Relaxed point defects in Er4Zr3O12 (P-1)

Each is one defect in a periodic cell, named by the atoms that it adds and removes. Nearby atoms may have rearranged, and its site needn't be the most stable one. Unless it was free, the lattice is the bulk crystal's, which may come from another functional.

O in place of one Er atom (Er15O49Zr12, charge +1), loosely relaxed in r2SCAN:
76
Lattice="7.3194 -6.2343 0.0047 7.2576 1.2885 -6.2786 10.5214 4.9459 6.2742" pbc="T T T"
O 13.958 -3.096 -5.656
Er 11.698 -3.258 -5.441
O 10.148 -1.569 -5.156
Zr 14.54 -1.413 -4.557
O 7.481 0.31 -4.44
Zr 8.358 -1.577 -4.103
Er 11.428 -0.161 -3.786
O 11.303 -4.302 -3.569
O 12.646 -1.981 -3.639
O 9.585 2.017 -3.581
O 8.384 1.754 -3.065
O 14.916 -3.38 -3.018
O 9.595 -0.654 -2.751
O 15.661 -0.726 -2.814
O 13.66 3.212 -2.589
Er 9.435 -4.88 -2.455
O 8.345 -2.974 -2.525
Er 14.746 1.32 -2.458
Zr 12.487 -3.41 -2.022
O 12.159 0.927 -1.967
O 5.765 0.867 -1.876
O 18.557 0.882 -1.93
Zr 11.601 2.936 -1.743
O 10.733 -3.377 -1.111
O 16.035 2.818 -1.119
O 9.775 3.012 -1.025
O 13.272 -1.833 -0.934
Er 15.516 -1.675 -0.835
Er 9.125 -1.526 -0.849
Er 14.497 4.525 -0.84
O 19.609 -1.864 -0.511
O 6.872 -1.933 -0.43
O 1.954 0.538 -0.384
O 14.527 0.524 -0.376
O 20.821 0.527 -0.409
O 8.175 0.424 -0.173
Zr 12.569 -0.041 -0.047
Zr 6.242 0.097 -0.002
Zr 18.868 0.072 0.044
O 10.628 -0.501 0.39
O 16.879 -0.471 0.355
O 23.14 -0.488 0.406
O 11.948 1.887 0.542
O 4.211 -0.409 0.555
O 5.595 1.982 0.635
Er 10.674 -4.472 0.803
Er 9.634 1.672 0.781
O 18.256 1.855 0.816
Er 15.978 1.719 0.861
O 9.201 -2.772 1.063
O 15.378 -2.837 1.117
O 14.425 3.386 1.135
O 12.807 -1.031 1.908
O 19.083 -0.894 1.958
O 6.482 -0.806 1.976
Zr 12.55 3.36 1.985
Zr 13.614 -2.954 2.129
Er 16.684 -1.356 2.418
Er 10.425 -1.408 2.456
Er 15.608 4.878 2.473
O 10.454 2.98 2.573
O 9.362 0.545 2.708
O 15.628 0.61 2.724
O 11.427 -3.42 2.786
O 16.739 3.031 2.76
O 12.629 1.906 3.509
O 13.696 4.337 3.546
O 14.821 -1.898 3.565
Er 13.737 0.053 3.806
Zr 10.559 1.592 4.135
O 17.553 -0.392 4.302
Zr 16.796 1.597 4.25
O 14.962 1.577 5.153
O 11.177 3.097 5.478
Er 13.424 3.268 5.45
Zr 17.838 -1.296 6.202

O in place of one Er atom (Er15O49Zr12, charge -1), loosely relaxed in r2SCAN:
76
Lattice="7.3194 -6.2343 0.0047 7.2576 1.2885 -6.2786 10.5214 4.9459 6.2742" pbc="T T T"
Zr 7.257 1.289 -6.263
O 13.96 -3.068 -5.593
Er 11.696 -3.242 -5.43
O 10.123 -1.512 -5.122
O 7.41 0.243 -4.487
Zr 8.244 -1.575 -4.284
Zr 14.583 -1.696 -4.123
Er 11.555 -0.087 -3.867
O 11.341 -4.339 -3.572
O 12.458 -1.998 -3.611
O 10.21 1.782 -3.453
O 8.453 -2.867 -2.658
O 15.813 -0.612 -2.698
O 9.552 -0.407 -2.714
O 14.606 -2.99 -2.59
O 13.634 3.217 -2.645
O 9.327 1.046 -2.524
Er 14.723 1.319 -2.465
Er 9.474 -4.849 -2.444
Zr 12.603 -3.402 -2.03
O 5.752 0.819 -1.874
O 12.267 0.894 -1.936
O 18.552 0.905 -1.945
Zr 11.537 2.891 -1.885
O 10.725 -3.407 -1.08
O 15.986 2.834 -1.128
Er 15.435 -1.762 -0.86
O 9.835 3.092 -0.937
Er 14.447 4.533 -0.856
Er 9.091 -1.635 -0.762
O 6.847 -1.854 -0.744
O 13.144 -1.866 -0.687
O 19.565 -1.834 -0.643
O 1.965 0.518 -0.381
O 14.517 0.509 -0.39
O 20.769 0.565 -0.377
Zr 6.273 0.023 -0.056
O 8.207 0.357 -0.072
Zr 12.562 -0.025 -0.003
Zr 18.824 0.011 -0.004
O 23.101 -0.437 0.341
O 10.61 -0.511 0.385
O 16.853 -0.467 0.387
O 4.267 -0.463 0.452
O 11.941 1.897 0.616
O 5.612 1.891 0.7
O 18.191 1.903 0.67
Er 10.685 -4.515 0.818
Er 9.639 1.697 0.791
Er 15.93 1.691 0.834
O 9.136 -2.826 1.121
O 15.38 -2.843 1.142
O 14.394 3.412 1.114
O 19.097 -0.879 1.933
O 6.512 -1.005 1.992
O 12.799 -0.964 1.966
Zr 12.542 3.369 2.016
Zr 13.577 -2.929 2.085
Er 16.669 -1.335 2.431
Er 15.649 4.898 2.429
Er 10.408 -1.369 2.454
O 10.455 3.013 2.616
O 11.439 -3.337 2.737
O 9.358 0.603 2.717
O 15.573 0.599 2.707
O 16.695 2.966 2.657
O 12.629 1.926 3.541
O 13.704 4.346 3.542
O 14.801 -1.889 3.569
Er 13.714 0.055 3.831
Zr 10.543 1.606 4.173
Zr 16.79 1.616 4.214
O 17.591 -0.324 4.3
O 14.965 1.567 5.148
Er 13.411 3.277 5.424
O 11.171 3.122 5.462

O in place of one Er atom (Er15O49Zr12, charge -3), loosely relaxed in r2SCAN:
76
Lattice="7.3194 -6.2343 0.0047 7.2576 1.2885 -6.2786 10.5214 4.9459 6.2742" pbc="T T T"
Er 11.663 -3.21 -5.472
O 10.073 -1.53 -5.265
O 7.419 0.247 -4.507
O 13.663 0.274 -4.255
Zr 8.326 -1.552 -4.16
Zr 14.533 -1.637 -4.2
Er 11.356 -0.036 -3.838
O 12.41 -1.989 -3.67
O 11.299 -4.341 -3.639
O 10.525 1.955 -3.622
O 9.616 -0.791 -2.79
O 15.794 -0.571 -2.753
O 14.579 -2.941 -2.664
O 13.614 3.246 -2.712
O 8.323 -3.048 -2.639
Er 9.485 -4.867 -2.46
Er 14.685 1.341 -2.5
Zr 12.562 -3.353 -2.1
Zr 11.482 2.885 -2.115
O 18.553 0.918 -1.974
O 5.668 0.868 -1.904
O 12.289 0.919 -1.915
O 10.714 -3.362 -1.156
O 15.978 2.857 -1.146
O 9.858 3.074 -1.001
Er 15.459 -1.779 -0.931
Er 9.125 -1.628 -0.881
Er 14.413 4.541 -0.893
O 6.851 -1.828 -0.772
O 8.281 0.602 -0.77
O 13.177 -1.905 -0.654
O 19.558 -1.868 -0.62
O 1.959 0.534 -0.397
O 14.543 0.524 -0.433
O 20.779 0.546 -0.439
Zr 6.196 0.009 -0.08
Zr 12.585 -0.005 -0.036
Zr 18.827 0.007 -0.041
Zr 25.086 0.007 0.001
O 4.281 -0.525 0.326
O 10.616 -0.491 0.307
O 16.854 -0.472 0.333
O 23.09 -0.44 0.321
O 6.663 -4.318 0.609
O 8.138 0.097 0.648
O 11.96 1.826 0.729
O 5.628 1.863 0.71
O 18.225 1.879 0.695
Er 10.686 -4.496 0.833
Er 9.673 1.729 0.75
Er 15.98 1.716 0.807
O 9.128 -2.836 1.103
O 15.409 -2.837 1.083
O 14.409 3.416 1.081
O 12.853 -0.879 1.914
O 19.081 -0.865 1.917
Zr 13.574 -2.872 2.011
Zr 12.542 3.39 1.963
Er 10.358 -1.31 2.377
Er 16.675 -1.327 2.391
Er 15.659 4.905 2.397
O 10.456 3.036 2.566
O 11.511 -3.12 2.674
O 15.585 0.61 2.665
O 9.383 0.665 2.737
O 16.697 2.985 2.664
O 14.794 -1.884 3.516
O 12.622 1.942 3.527
O 13.707 4.336 3.488
Er 13.711 0.072 3.786
Zr 10.549 1.623 4.148
Zr 16.795 1.593 4.203
O 17.515 -0.397 4.295
O 14.94 1.563 5.1
O 11.129 3.178 5.38
Er 13.38 3.261 5.37

O in place of one Er atom (Er15O49Zr12, charge -2, atomic moments summing to 0.9 μB), loosely relaxed in r2SCAN:
76
Lattice="7.3194 -6.2343 0.0047 7.2576 1.2885 -6.2786 10.5214 4.9459 6.2742" pbc="T T T"
Er 11.682 -3.242 -5.508
O 10.13 -1.525 -5.162
O 7.556 0.335 -4.378
Zr 14.603 -1.575 -4.307
Zr 8.32 -1.611 -4.178
Er 11.422 -0.032 -3.876
O 12.472 -1.946 -3.779
O 11.377 -4.373 -3.624
O 10.344 1.903 -3.63
O 14.566 -3.211 -3.086
O 15.707 -0.632 -2.887
O 9.537 -0.585 -2.72
O 8.427 -3.015 -2.623
O 13.659 3.201 -2.606
Er 9.5 -4.892 -2.434
Er 14.716 1.259 -2.393
Er 8.495 1.401 -2.421
Zr 12.608 -3.391 -2.284
Zr 11.525 2.892 -2.089
O 18.564 0.906 -1.977
O 5.993 0.88 -1.928
O 12.282 0.892 -1.937
O 10.846 -3.403 -1.17
O 13.053 -1.592 -1.108
O 9.82 2.588 -1.142
O 16.014 2.866 -1.081
Er 9.237 -1.669 -0.846
Er 14.388 4.515 -0.837
O 6.988 -1.874 -0.653
O 19.444 -1.847 -0.725
O 1.987 0.542 -0.366
O 8.259 0.471 -0.368
O 20.791 0.508 -0.4
O 13.507 -2.667 -0.322
O 14.435 0.795 -0.27
Zr 7.341 -6.228 -0.012
Zr 6.3 -0.031 -0.003
Zr 18.77 -0.007 -0.04
Zr 12.589 0.21 0.107
O 4.313 -0.519 0.313
O 6.629 -4.283 0.366
O 10.63 -0.498 0.422
O 23.158 -0.501 0.379
O 16.882 -0.325 0.485
O 11.906 1.962 0.734
O 18.279 1.959 0.651
Er 10.761 -4.52 0.826
Er 9.641 1.723 0.847
O 5.691 1.702 0.936
Er 16.014 1.701 0.898
O 9.193 -2.879 1.032
O 14.392 3.44 1.156
O 15.49 -2.962 1.288
O 6.483 -0.904 1.936
O 12.949 -0.903 1.871
O 19.178 -0.888 1.922
Zr 13.678 -2.91 2.097
Zr 12.564 3.396 2.098
Er 16.661 -1.337 2.377
Er 15.679 4.848 2.43
Er 10.334 -1.378 2.468
O 11.523 -3.192 2.661
O 10.486 3.039 2.684
O 16.772 2.99 2.745
O 9.335 0.615 2.75
O 15.636 0.619 2.796
O 14.804 -1.879 3.604
O 12.646 1.938 3.6
O 13.78 4.352 3.585
Er 13.731 0.056 3.824
Zr 10.526 1.609 4.207
O 17.642 -0.434 4.269
Zr 16.858 1.521 4.346
O 14.952 1.577 5.141
Er 13.401 3.236 5.428
O 11.16 3.154 5.477

O in place of one Er atom (Er15O49Zr12, atomic moments summing to 0.9 μB), loosely relaxed in r2SCAN:
76
Lattice="7.3194 -6.2343 0.0047 7.2576 1.2885 -6.2786 10.5214 4.9459 6.2742" pbc="T T T"
Er 11.649 -3.248 -5.446
O 10.049 -1.581 -5.175
Zr 14.476 -1.68 -4.49
O 7.513 0.346 -4.351
Zr 8.261 -1.612 -4.171
O 12.435 -1.932 -3.76
Er 11.336 -0.056 -3.821
O 11.318 -4.323 -3.573
O 10.304 1.892 -3.601
O 14.609 -3.051 -3.011
O 9.469 -0.606 -2.716
O 8.351 -3.015 -2.617
O 13.657 3.229 -2.636
Er 9.466 -4.884 -2.415
Er 8.425 1.422 -2.425
Er 14.663 1.378 -2.387
Zr 12.599 -3.27 -2.123
O 16.069 -0.612 -2.121
Zr 11.496 2.866 -2.073
O 12.3 0.909 -1.992
O 18.632 0.931 -1.952
O 6.004 0.955 -1.892
O 10.715 -3.428 -1.121
O 9.79 2.595 -1.122
O 15.984 2.902 -1.105
O 16.059 -1.31 -0.97
O 13.001 -1.805 -0.851
Er 14.39 4.535 -0.856
Er 9.202 -1.674 -0.819
O 19.426 -1.836 -0.733
O 6.944 -1.93 -0.558
O 8.245 0.453 -0.374
O 20.789 0.5 -0.396
O 1.95 0.508 -0.333
O 14.441 0.788 -0.293
Zr 12.62 -0.013 -0.051
O 16.703 -0.597 0.046
Zr 6.307 0.005 0.026
Zr 18.913 0.029 -0.043
Zr 17.774 6.156 -0.028
O 6.606 -4.33 0.416
O 4.338 -0.553 0.39
O 10.611 -0.475 0.389
O 23.119 -0.489 0.401
O 11.922 1.885 0.725
Er 9.653 1.669 0.841
O 5.668 1.819 0.768
O 18.104 1.763 0.767
Er 10.735 -4.522 0.855
Er 15.852 1.86 0.911
O 14.354 3.493 1.149
O 15.466 -2.935 1.238
O 9.174 -2.75 1.25
O 12.859 -0.941 1.909
O 18.977 -0.921 1.865
Zr 13.667 -2.926 2.044
O 6.691 -0.947 2.005
Zr 12.494 3.335 2.042
Er 16.618 -1.415 2.426
Er 10.587 -1.311 2.398
Er 15.618 4.93 2.494
O 11.516 -3.236 2.672
O 15.664 0.576 2.675
O 10.433 2.981 2.707
O 9.328 0.49 2.772
O 16.692 3.03 2.782
O 14.8 -1.865 3.595
O 12.628 1.942 3.587
O 13.692 4.365 3.564
Er 13.741 0.075 3.776
Zr 10.518 1.581 4.21
O 17.579 -0.466 4.296
Zr 16.831 1.53 4.305
O 14.941 1.535 5.118
Er 13.412 3.242 5.424
O 11.159 3.041 5.583

O in place of one Er atom (Er15O49Zr12, charge +2, atomic moments summing to 2.6 μB), loosely relaxed in r2SCAN:
76
Lattice="7.3194 -6.2343 0.0047 7.2576 1.2885 -6.2786 10.5214 4.9459 6.2742" pbc="T T T"
Er 11.64 -3.242 -5.493
O 10.055 -1.572 -5.183
Zr 14.462 -1.665 -4.526
O 7.525 0.358 -4.364
Zr 8.279 -1.607 -4.166
O 12.429 -1.944 -3.794
Er 11.331 -0.063 -3.818
O 11.315 -4.336 -3.59
O 10.314 1.905 -3.561
O 14.584 -3.017 -2.973
O 9.465 -0.59 -2.715
O 8.376 -2.996 -2.584
O 13.61 3.211 -2.603
Er 9.439 -4.892 -2.447
Er 8.411 1.421 -2.423
Er 14.659 1.368 -2.384
Zr 12.596 -3.353 -2.247
O 16.093 -0.596 -2.11
O 18.628 0.949 -1.952
Zr 11.477 2.845 -2.003
O 6.002 0.929 -1.92
O 12.286 0.879 -1.949
O 10.822 -3.331 -1.09
O 9.745 2.613 -1.071
O 15.977 2.877 -1.112
O 16.086 -1.286 -0.953
Er 14.412 4.525 -0.856
O 12.836 -1.912 -0.766
Er 9.198 -1.652 -0.814
O 19.435 -1.846 -0.694
O 6.943 -1.935 -0.524
O 20.831 0.478 -0.473
O 8.239 0.45 -0.374
O 1.958 0.558 -0.365
O 14.449 0.711 -0.283
Zr 18.94 0.053 -0.069
Zr 6.299 -0.005 0.031
Zr 12.59 0.079 0.008
Zr 17.782 6.162 -0.02
O 16.754 -0.582 0.067
O 6.595 -4.338 0.402
O 4.322 -0.521 0.397
O 10.605 -0.465 0.414
O 23.129 -0.502 0.387
O 11.921 1.887 0.693
O 5.694 1.829 0.792
O 18.13 1.763 0.775
Er 10.728 -4.539 0.868
Er 9.677 1.604 0.856
Er 15.88 1.843 0.898
O 14.361 3.462 1.128
O 15.464 -2.933 1.247
O 9.172 -2.763 1.249
O 12.819 -0.96 1.926
O 19.006 -0.892 1.881
O 6.678 -0.943 2.005
Zr 12.512 3.364 2.037
Zr 13.518 -2.951 2.12
Er 10.542 -1.318 2.427
Er 16.722 -1.326 2.439
Er 15.622 4.893 2.463
O 11.504 -3.241 2.719
O 15.671 0.584 2.678
O 10.41 2.979 2.655
O 9.312 0.491 2.774
O 16.712 3.023 2.771
O 14.855 -1.945 3.492
O 13.69 4.361 3.539
O 12.626 1.94 3.55
Er 13.757 0.088 3.741
Zr 10.52 1.599 4.201
O 17.595 -0.441 4.28
Zr 16.839 1.554 4.31
O 14.939 1.551 5.101
Er 13.42 3.246 5.415
O 11.167 3.065 5.544

O in place of one Er atom (Er15O49Zr12, charge +2, atomic moments summing to 2.5 μB), loosely relaxed in HSE06:
76
Lattice="7.3194 -6.2343 0.0047 7.2576 1.2885 -6.2786 10.5214 4.9459 6.2742" pbc="T T T"
Er 11.643 -3.238 -5.501
O 10.045 -1.561 -5.186
Zr 14.452 -1.684 -4.521
O 7.515 0.338 -4.379
Zr 8.278 -1.615 -4.162
O 12.417 -1.953 -3.8
Er 11.325 -0.063 -3.821
O 11.311 -4.346 -3.603
O 10.326 1.909 -3.567
O 14.563 -3.026 -2.977
O 9.454 -0.595 -2.722
O 8.361 -2.994 -2.582
O 13.614 3.212 -2.597
Er 9.434 -4.889 -2.436
Er 8.419 1.416 -2.43
Er 14.664 1.377 -2.385
Zr 12.56 -3.371 -2.257
O 16.113 -0.614 -2.033
Zr 11.477 2.837 -2.011
O 5.98 0.933 -1.914
O 12.292 0.881 -1.943
O 18.629 0.961 -1.941
O 10.81 -3.366 -1.113
O 9.777 2.559 -1.086
O 15.984 2.878 -1.117
O 16.089 -1.246 -0.896
Er 14.407 4.529 -0.853
O 12.899 -1.9 -0.779
Er 9.193 -1.66 -0.817
O 19.433 -1.827 -0.714
O 6.93 -1.933 -0.535
O 20.83 0.483 -0.475
O 8.23 0.444 -0.379
O 1.95 0.541 -0.361
O 14.447 0.738 -0.286
Zr 18.948 0.059 -0.072
Zr 6.296 -0.011 0.035
Zr 12.595 0.119 0.013
Zr 17.781 6.157 -0.015
O 16.768 -0.584 0.081
O 6.596 -4.344 0.41
O 4.324 -0.518 0.392
O 10.62 -0.465 0.398
O 23.13 -0.5 0.383
O 11.93 1.894 0.699
Er 9.688 1.593 0.843
O 5.707 1.819 0.81
O 18.136 1.756 0.794
Er 10.736 -4.548 0.855
Er 15.886 1.856 0.899
O 14.358 3.467 1.135
O 15.466 -2.935 1.246
O 9.164 -2.752 1.255
O 12.813 -0.954 1.92
O 18.997 -0.904 1.879
O 6.678 -0.958 2.005
Zr 13.513 -2.951 2.138
Zr 12.511 3.376 2.052
Er 10.566 -1.312 2.414
Er 16.731 -1.316 2.465
Er 15.616 4.891 2.455
O 10.414 2.974 2.645
O 11.521 -3.237 2.711
O 15.667 0.588 2.685
O 9.325 0.488 2.775
O 16.711 3.02 2.767
O 14.842 -1.95 3.485
O 13.677 4.362 3.536
O 12.621 1.946 3.553
Er 13.756 0.095 3.744
Zr 10.524 1.604 4.189
O 17.591 -0.428 4.288
Zr 16.832 1.566 4.304
O 14.938 1.551 5.099
Er 13.409 3.248 5.416
O 11.151 3.08 5.512

O in place of one Er atom (Er15O49Zr12, charge +1), loosely relaxed in HSE06:
76
Lattice="7.3194 -6.2343 0.0047 7.2576 1.2885 -6.2786 10.5214 4.9459 6.2742" pbc="T T T"
Er 11.652 -3.234 -5.454
O 10.038 -1.567 -5.176
Zr 14.463 -1.682 -4.525
O 7.506 0.347 -4.352
Zr 8.258 -1.608 -4.174
O 12.432 -1.923 -3.773
Er 11.328 -0.053 -3.821
O 11.321 -4.312 -3.573
O 10.312 1.904 -3.573
O 14.588 -3.054 -3.047
O 9.448 -0.597 -2.733
O 8.347 -3.003 -2.625
O 13.636 3.242 -2.618
Er 9.467 -4.87 -2.401
Er 8.399 1.418 -2.439
Er 14.67 1.416 -2.413
Zr 12.586 -3.262 -2.146
Zr 11.516 2.887 -2.094
O 16.074 -0.797 -2.026
O 12.318 0.937 -1.985
O 18.625 0.925 -1.943
O 6.002 0.978 -1.887
O 10.718 -3.432 -1.126
O 9.77 2.684 -1.112
O 15.97 2.92 -1.115
O 12.977 -1.795 -0.866
O 16.089 -1.456 -0.933
O 19.389 -1.801 -0.77
Er 9.203 -1.667 -0.826
Er 14.379 4.553 -0.839
O 6.946 -1.919 -0.569
O 8.255 0.469 -0.389
O 20.789 0.512 -0.385
O 1.948 0.506 -0.328
O 14.519 0.729 -0.33
Zr 12.627 -0.005 -0.075
O 16.668 -0.792 0.022
Zr 6.314 0.012 0.029
Zr 18.935 0.057 -0.042
Zr 17.773 6.165 -0.021
O 6.599 -4.325 0.4
O 4.345 -0.537 0.399
O 10.639 -0.457 0.358
O 23.121 -0.479 0.406
O 18.067 1.766 0.737
O 11.945 1.882 0.729
Er 10.744 -4.526 0.849
O 5.68 1.809 0.797
Er 9.665 1.661 0.857
Er 15.832 1.908 0.927
O 14.338 3.504 1.153
O 15.479 -2.986 1.304
O 9.17 -2.723 1.254
O 18.945 -0.941 1.845
O 12.868 -0.944 1.887
O 6.712 -0.945 1.993
Zr 13.668 -2.927 2.053
Zr 12.483 3.338 2.067
Er 10.637 -1.294 2.357
Er 16.622 -1.437 2.5
Er 15.608 4.947 2.496
O 11.522 -3.238 2.666
O 15.677 0.573 2.663
O 10.445 2.958 2.719
O 9.354 0.467 2.783
O 16.692 3.037 2.773
O 14.778 -1.859 3.609
O 12.62 1.949 3.612
O 13.672 4.374 3.556
Er 13.75 0.088 3.773
Zr 10.527 1.581 4.235
O 17.581 -0.452 4.309
Zr 16.833 1.545 4.292
O 14.948 1.537 5.105
Er 13.409 3.255 5.428
O 11.151 3.057 5.58

O in place of one Er atom (Er15O49Zr12, atomic moments summing to 0.9 μB), loosely relaxed in HSE06:
76
Lattice="7.3194 -6.2343 0.0047 7.2576 1.2885 -6.2786 10.5214 4.9459 6.2742" pbc="T T T"
Er 11.652 -3.247 -5.459
O 10.044 -1.57 -5.174
Zr 14.464 -1.691 -4.509
O 7.507 0.335 -4.36
Zr 8.261 -1.615 -4.172
O 12.433 -1.934 -3.776
Er 11.331 -0.057 -3.824
O 11.322 -4.321 -3.578
O 10.309 1.895 -3.606
O 14.596 -3.053 -3.028
O 9.456 -0.603 -2.723
O 8.346 -3.011 -2.62
O 13.65 3.23 -2.628
Er 9.466 -4.883 -2.412
Er 8.43 1.42 -2.425
Er 14.666 1.386 -2.388
Zr 12.586 -3.266 -2.143
Zr 11.495 2.866 -2.079
O 16.096 -0.608 -2.047
O 12.301 0.922 -1.995
O 18.647 0.941 -1.948
O 5.997 0.967 -1.887
O 10.71 -3.444 -1.134
O 9.814 2.553 -1.124
O 15.989 2.897 -1.11
O 12.934 -1.784 -0.888
O 16.063 -1.252 -0.914
O 19.42 -1.825 -0.754
Er 9.198 -1.674 -0.818
Er 14.385 4.535 -0.848
O 6.937 -1.926 -0.575
O 8.24 0.445 -0.378
O 20.792 0.5 -0.396
O 1.946 0.499 -0.334
O 14.428 0.8 -0.297
Zr 12.608 -0.002 -0.061
Zr 6.307 0.002 0.023
Zr 18.924 0.033 -0.041
Zr 17.773 6.154 -0.031
O 16.731 -0.592 0.069
O 6.607 -4.339 0.414
O 4.343 -0.547 0.391
O 10.613 -0.468 0.391
O 23.123 -0.488 0.4
Er 10.743 -4.525 0.846
Er 9.656 1.661 0.844
O 5.677 1.807 0.786
O 18.111 1.766 0.766
O 11.925 1.872 0.753
Er 15.849 1.866 0.909
O 14.353 3.491 1.154
O 15.467 -2.962 1.275
O 9.164 -2.742 1.251
O 12.86 -0.959 1.894
O 18.98 -0.934 1.854
O 6.701 -0.956 1.994
Zr 13.666 -2.939 2.061
Zr 12.495 3.334 2.055
Er 16.616 -1.423 2.445
Er 10.61 -1.309 2.39
Er 15.614 4.933 2.488
O 11.52 -3.244 2.667
O 15.668 0.577 2.678
O 10.442 2.98 2.712
O 9.35 0.484 2.784
O 16.697 3.026 2.771
O 14.785 -1.865 3.598
O 12.625 1.949 3.6
O 13.686 4.365 3.559
Er 13.74 0.076 3.779
Zr 10.528 1.585 4.21
O 17.577 -0.458 4.299
Zr 16.83 1.534 4.287
O 14.947 1.532 5.111
Er 13.407 3.245 5.425
O 11.151 3.05 5.568

O in place of one Er atom (Er15O49Zr12, charge -1, atomic moments summing to 1.7 μB), loosely relaxed in HSE06:
76
Lattice="7.3194 -6.2343 0.0047 7.2576 1.2885 -6.2786 10.5214 4.9459 6.2742" pbc="T T T"
Er 11.591 -3.263 -5.461
O 10.066 -1.511 -5.134
Zr 14.424 -1.66 -4.591
O 7.511 0.327 -4.368
Zr 8.265 -1.613 -4.14
O 12.43 -1.922 -3.797
Er 11.339 -0.034 -3.824
O 11.338 -4.329 -3.562
O 10.302 1.912 -3.604
O 14.575 -3.092 -3.138
O 9.478 -0.575 -2.693
O 8.356 -3.007 -2.576
O 13.629 3.257 -2.607
Er 9.476 -4.894 -2.405
Er 8.425 1.42 -2.436
Er 14.649 1.437 -2.395
O 15.881 -0.809 -2.294
Zr 12.594 -3.259 -2.174
Zr 11.484 2.896 -2.068
O 12.296 0.957 -1.991
O 18.562 0.912 -1.945
O 6.02 0.979 -1.884
O 15.771 -1.469 -1.272
O 10.736 -3.431 -1.126
O 9.787 2.577 -1.13
O 15.985 2.891 -1.108
O 12.947 -1.759 -0.938
Er 9.209 -1.663 -0.816
Er 14.347 4.563 -0.805
O 19.39 -1.835 -0.727
O 6.942 -1.915 -0.519
O 8.241 0.46 -0.369
O 20.757 0.492 -0.383
O 1.934 0.534 -0.307
O 14.448 0.782 -0.344
Zr 12.629 0.02 -0.07
Zr 6.306 0.038 0.028
Zr 18.763 -0.007 0.026
Zr 17.763 6.17 -0.037
O 6.551 -4.316 0.34
O 4.337 -0.505 0.39
O 10.624 -0.454 0.369
O 23.119 -0.486 0.415
O 16.864 -0.309 0.525
O 18.23 1.945 0.702
Er 9.665 1.691 0.847
O 5.68 1.826 0.808
O 11.939 1.868 0.754
Er 10.747 -4.509 0.852
Er 15.957 1.721 0.909
O 9.151 -2.726 1.236
O 14.37 3.46 1.168
O 15.454 -2.962 1.273
O 12.855 -0.941 1.89
O 19.139 -0.943 1.922
O 6.667 -0.931 1.995
Zr 13.679 -2.906 2.084
Zr 12.537 3.321 2.081
Er 16.637 -1.364 2.405
Er 10.623 -1.281 2.358
Er 15.624 4.897 2.484
O 11.502 -3.22 2.675
O 10.443 2.974 2.685
O 9.323 0.481 2.766
O 15.614 0.621 2.805
O 16.723 3.012 2.796
O 14.768 -1.865 3.607
O 12.616 1.938 3.633
O 13.742 4.35 3.608
Er 13.712 0.064 3.847
Zr 10.512 1.592 4.217
O 17.599 -0.444 4.29
Zr 16.808 1.521 4.334
O 14.918 1.565 5.168
O 11.137 3.128 5.493
Er 13.399 3.248 5.452

O in place of one Er atom (Er15O49Zr12, charge -2, atomic moments summing to 0.9 μB), loosely relaxed in HSE06:
76
Lattice="7.3194 -6.2343 0.0047 7.2576 1.2885 -6.2786 10.5214 4.9459 6.2742" pbc="T T T"
Er 11.687 -3.241 -5.513
O 10.127 -1.512 -5.154
O 7.555 0.326 -4.382
Zr 14.601 -1.581 -4.299
Zr 8.321 -1.612 -4.175
Er 11.421 -0.03 -3.869
O 12.475 -1.95 -3.788
O 11.387 -4.374 -3.624
O 10.346 1.906 -3.624
O 14.564 -3.201 -3.071
O 15.699 -0.628 -2.894
O 9.529 -0.58 -2.718
O 8.426 -3.008 -2.612
O 13.652 3.204 -2.614
Er 9.494 -4.891 -2.432
Er 14.715 1.265 -2.393
Er 8.498 1.403 -2.419
Zr 12.596 -3.407 -2.299
Zr 11.521 2.897 -2.099
O 18.556 0.908 -1.971
O 5.985 0.882 -1.929
O 12.282 0.913 -1.925
O 10.86 -3.404 -1.17
O 13.049 -1.596 -1.116
O 9.829 2.584 -1.141
O 16.018 2.85 -1.084
Er 9.22 -1.658 -0.842
Er 14.382 4.515 -0.838
O 6.969 -1.852 -0.678
O 19.433 -1.845 -0.743
O 13.549 -2.584 -0.407
O 1.984 0.542 -0.364
O 8.253 0.474 -0.363
O 20.785 0.504 -0.399
O 14.433 0.774 -0.281
Zr 7.342 -6.228 -0.015
Zr 6.294 -0.014 0.009
Zr 18.775 -0.01 -0.035
Zr 12.584 0.221 0.112
O 4.316 -0.509 0.328
O 6.638 -4.285 0.373
O 10.64 -0.505 0.416
O 23.165 -0.501 0.372
O 16.892 -0.335 0.497
O 18.287 1.942 0.672
Er 10.768 -4.517 0.828
O 11.911 1.947 0.76
O 5.689 1.724 0.908
Er 9.634 1.727 0.85
Er 16.017 1.684 0.896
O 9.181 -2.869 1.035
O 14.381 3.443 1.158
O 15.494 -2.979 1.324
O 6.483 -0.914 1.931
O 12.959 -0.916 1.852
O 19.193 -0.898 1.915
Zr 13.687 -2.924 2.095
Zr 12.564 3.392 2.116
Er 16.646 -1.354 2.39
Er 15.679 4.839 2.425
Er 10.335 -1.378 2.464
O 11.521 -3.196 2.661
O 9.343 0.61 2.749
O 10.5 3.036 2.691
O 16.776 2.981 2.732
O 15.643 0.614 2.803
O 14.785 -1.882 3.607
O 12.641 1.936 3.615
O 13.771 4.348 3.586
Er 13.727 0.048 3.821
Zr 10.526 1.606 4.204
O 17.648 -0.427 4.273
Zr 16.862 1.528 4.341
O 14.959 1.569 5.141
Er 13.4 3.238 5.436
O 11.155 3.152 5.479
